Relaxed surfaces of MnCo2Ga4 (R-3m)

Miller indices refer to the conventional cell with roughly a = 4.1 Å, c = 19.8 Å. A slab's termination, or an adsorbate's site, needn't be the most stable one. Unless it was free, the lattice is the bulk crystal's, which may come from another functional.

A (0001) slab (4 Co, 8 Ga and 2 Mn atoms), relaxed in r2SCAN:
14
Lattice="4.0723 0 0 -2.0361 3.5267 0 0 0 25.9601" pbc="T T F"
Ga 0 2.351 7.225
Co 0 0 8.24
Ga 2.036 1.176 8.546
Mn 0 2.351 9.794
Ga 0 0 10.783
Co 2.036 1.176 11.175
Ga 0 2.351 12.348
Ga 2.036 1.176 13.612
Co 0 2.351 14.785
Ga 0 0 15.177
Mn 2.036 1.176 16.167
Ga 0 2.351 17.414
Co 0 0 17.72
Ga 2.036 1.176 18.736

A (01-15) slab (16 Co, 32 Ga and 8 Mn atoms), relaxed in r2SCAN:
56
Lattice="4.0723 0 0 0 17.5104 0 0 0 23.8636" pbc="T T F"
Ga 2.036 5.946 7.239
Ga 0 14.701 7.239
Ga 2.036 8.699 7.438
Ga 0 17.454 7.438
Co 0 7.163 7.484
Co 2.036 15.918 7.484
Ga 2.036 3.052 7.95
Mn 0 4.629 8.029
Ga 0 11.807 7.95
Mn 2.036 13.384 8.029
Co 0 2.028 8.735
Co 2.036 10.783 8.735
Ga 2.036 0.42 8.93
Ga 0 9.175 8.93
Co 2.036 5.063 9.79
Ga 0 6.596 9.832
Co 0 13.819 9.79
Ga 2.036 15.351 9.832
Ga 0 3.938 10.445
Ga 2.036 12.693 10.445
Mn 2.036 2.396 10.561
Mn 0 11.152 10.561
Ga 0 0.781 10.803
Ga 2.036 9.536 10.803
Co 0 8.442 11.425
Co 2.036 17.197 11.425
Ga 2.036 6.838 11.515
Ga 0 15.593 11.515
Ga 2.036 4.285 12.349
Ga 0 13.04 12.349
Co 0 2.681 12.439
Co 2.036 11.436 12.439
Ga 2.036 1.587 13.06
Ga 0 10.342 13.06
Mn 2.036 8.726 13.302
Mn 0 17.482 13.302
Ga 0 7.185 13.418
Ga 2.036 15.94 13.418
Ga 0 4.527 14.031
Ga 2.036 13.282 14.031
Co 2.036 6.059 14.074
Co 0 14.815 14.074
Ga 0 1.948 14.934
Ga 2.036 10.703 14.934
Co 2.036 0.339 15.128
Co 0 9.095 15.128
Mn 0 6.494 15.835
Mn 2.036 15.249 15.835
Ga 2.036 8.071 15.914
Ga 0 16.826 15.914
Ga 2.036 2.424 16.426
Co 0 3.96 16.379
Ga 0 11.179 16.426
Co 2.036 12.715 16.379
Ga 2.036 5.177 16.625
Ga 0 13.932 16.625

A (11-20) slab (24 Co, 48 Ga and 12 Mn atoms), relaxed in r2SCAN:
84
Lattice="7.0534 0 0 -2.3511 12.9777 0 0 0 24.4606" pbc="T T F"
Ga 1.224 1.163 6.941
Ga 1.127 5.326 6.941
Ga 3.575 7.651 6.941
Ga 3.478 11.815 6.941
Ga 3.524 2.627 7.104
Ga 5.881 3.861 7.104
Ga -1.179 9.116 7.104
Ga 1.179 10.35 7.104
Mn 3.527 0 7.155
Co 5.897 1.338 7.167
Co 3.508 5.151 7.167
Mn -1.176 6.489 7.155
Co 1.195 7.827 7.167
Co -1.195 11.639 7.167
Mn 0 0 9.076
Mn 2.351 6.489 9.076
Ga 4.691 1.069 9.207
Co 2.349 1.482 9.171
Ga 0.022 2.583 9.162
Ga 2.329 3.906 9.162
Co 0.003 5.007 9.171
Ga 4.713 5.42 9.207
Ga -0.011 7.557 9.207
Co 4.7 7.971 9.171
Ga 2.374 9.072 9.162
Ga 4.68 10.395 9.162
Co 2.354 11.496 9.171
Ga 0.011 11.909 9.207
Ga 1.157 1.068 11.173
Co 5.856 1.466 11.238
Ga 3.521 2.598 11.211
Ga 5.883 3.891 11.211
Co 3.548 5.023 11.238
Ga 1.194 5.42 11.173
Ga 3.508 7.557 11.173
Co 1.154 7.955 11.238
Ga -1.181 9.087 11.211
Ga 1.181 10.38 11.211
Co -1.154 11.512 11.238
Ga 3.546 11.909 11.173
Mn 3.527 0 11.253
Mn -1.176 6.489 11.253
Mn 0 0 13.208
Co 2.33 1.466 13.223
Ga -0.005 2.598 13.25
Ga 2.356 3.891 13.25
Co 0.022 5.023 13.223
Mn 2.351 6.489 13.208
Co 4.681 7.955 13.223
Ga 2.346 9.087 13.25
Ga 4.707 10.38 13.25
Co 2.373 11.512 13.223
Ga 4.683 1.068 13.287
Ga 4.721 5.42 13.287
Ga -0.019 7.557 13.287
Ga 0.019 11.909 13.287
Ga 1.164 1.069 15.254
Co 5.875 1.482 15.29
Ga 3.549 2.583 15.299
Ga 5.855 3.906 15.299
Co 3.529 5.007 15.29
Ga 1.187 5.42 15.254
Ga 3.516 7.557 15.254
Co 1.173 7.971 15.29
Ga -1.153 9.072 15.299
Ga 1.153 10.395 15.299
Co -1.173 11.496 15.29
Ga 3.538 11.909 15.254
Mn 3.527 0 15.384
Mn -1.176 6.489 15.384
Mn 0 0 17.305
Co 2.37 1.338 17.293
Co -0.019 5.151 17.293
Mn 2.351 6.489 17.305
Co 4.721 7.827 17.293
Co 2.332 11.639 17.293
Ga -0.003 2.627 17.356
Ga 2.354 3.861 17.356
Ga 2.348 9.116 17.356
Ga 4.705 10.35 17.356
Ga 4.751 1.163 17.52
Ga 4.653 5.326 17.52
Ga 0.049 7.651 17.52
Ga -0.049 11.815 17.52

A (01-18) slab (24 Co, 48 Ga and 12 Mn atoms), relaxed in r2SCAN:
84
Lattice="4.0723 0 0 0 22.8516 0 0 0 24.7296" pbc="T T F"
Ga 2.036 1.359 6.886
Ga 2.036 9.817 6.904
Ga 2.036 12.785 6.886
Ga 2.036 21.243 6.904
Ga 2.036 7.126 7.292
Ga 2.036 18.552 7.292
Co 0 2.498 7.383
Mn 0 11.317 7.375
Co 0 13.924 7.383
Mn 0 22.743 7.375
Co 0 8.688 7.524
Co 0 20.114 7.524
Ga 2.036 4.054 7.582
Ga 2.036 15.48 7.582
Ga 0 6.929 9.124
Ga 0 18.355 9.124
Ga 0 4.128 9.227
Co 2.036 11.348 9.158
Ga 0 15.553 9.227
Co 2.036 22.774 9.158
Co 2.036 5.685 9.391
Mn 2.036 8.621 9.366
Co 2.036 17.111 9.391
Mn 2.036 20.047 9.366
Ga 0 1.421 9.55
Ga 0 12.847 9.55
Ga 0 10.118 9.599
Ga 0 21.544 9.599
Ga 2.036 4.027 11.122
Ga 2.036 15.453 11.122
Ga 2.036 1.239 11.241
Co 0 8.383 11.231
Ga 2.036 12.665 11.241
Co 0 19.809 11.231
Mn 0 5.613 11.374
Mn 0 17.039 11.374
Co 0 2.855 11.541
Ga 2.036 7.183 11.516
Ga 2.036 10.003 11.509
Co 0 14.281 11.541
Ga 2.036 18.608 11.516
Ga 2.036 21.429 11.509
Ga 0 1.155 13.214
Co 2.036 5.482 13.189
Ga 0 9.761 13.22
Ga 0 12.581 13.214
Co 2.036 16.908 13.189
Ga 0 21.187 13.22
Mn 2.036 2.724 13.356
Mn 2.036 14.15 13.356
Ga 0 7.099 13.489
Co 2.036 11.381 13.498
Ga 0 18.525 13.489
Co 2.036 22.806 13.498
Ga 0 4.311 13.607
Ga 0 15.736 13.607
Ga 2.036 9.645 15.13
Ga 2.036 21.071 15.13
Ga 2.036 6.916 15.18
Ga 2.036 18.342 15.18
Co 0 2.653 15.339
Co 0 14.078 15.339
Mn 0 11.143 15.364
Mn 0 22.568 15.364
Ga 2.036 4.21 15.502
Ga 2.036 15.636 15.502
Ga 2.036 1.409 15.605
Co 0 8.415 15.571
Ga 2.036 12.834 15.605
Co 0 19.841 15.571
Ga 0 4.284 17.147
Ga 0 15.71 17.147
Co 2.036 11.076 17.206
Co 2.036 22.501 17.206
Co 2.036 5.84 17.346
Co 2.036 17.266 17.346
Ga 0 1.212 17.438
Mn 2.036 8.446 17.355
Ga 0 12.638 17.438
Mn 2.036 19.872 17.355
Ga 0 6.979 17.844
Ga 0 9.947 17.826
Ga 0 18.405 17.844
Ga 0 21.372 17.826

A (01-12) slab (16 Co, 32 Ga and 8 Mn atoms), relaxed in r2SCAN:
56
Lattice="4.0723 0 0 0 13.8033 0 0 0 27.5429" pbc="T T F"
Mn 0 13.756 7.31
Ga 2.036 12.261 7.743
Ga 2.036 5.382 7.865
Ga 0 2.419 7.964
Ga 0 9.246 8.254
Co 2.036 0.888 8.626
Co 0 4.604 8.819
Co 0 11.597 8.847
Co 2.036 7.909 8.901
Ga 0 6.929 9.474
Ga 2.036 3.194 9.556
Ga 2.036 10.201 9.568
Ga 0 0.232 9.794
Mn 2.036 12.61 10.402
Mn 2.036 5.691 10.466
Ga 0 4.256 11.152
Ga 0 11.213 11.218
Ga 2.036 8.13 11.34
Ga 2.036 1.229 11.385
Co 0 6.673 11.989
Co 0 13.587 12.09
Co 2.036 3.533 12.187
Co 2.036 10.409 12.19
Ga 0 2.067 12.901
Ga 0 8.954 12.877
Ga 2.036 5.939 13.022
Ga 2.036 12.789 13.01
Mn 0 4.512 13.723
Mn 0 11.387 13.82
Ga 2.036 3.11 14.533
Ga 2.036 9.96 14.521
Ga 0 0.029 14.642
Ga 0 6.945 14.666
Co 2.036 5.49 15.353
Co 2.036 12.366 15.356
Co 0 2.312 15.453
Co 0 9.226 15.554
Ga 2.036 0.867 16.158
Ga 2.036 7.769 16.203
Ga 0 4.686 16.325
Ga 0 11.643 16.391
Mn 2.036 3.289 17.141
Mn 2.036 10.209 17.077
Ga 0 1.864 17.749
Ga 2.036 5.698 17.975
Ga 2.036 12.706 17.986
Ga 0 8.97 18.069
Co 2.036 7.99 18.642
Co 0 4.302 18.696
Co 0 11.296 18.724
Co 2.036 1.208 18.917
Ga 0 6.653 19.289
Ga 0 13.481 19.579
Ga 2.036 10.518 19.678
Ga 2.036 3.639 19.8
Mn 0 2.143 20.233
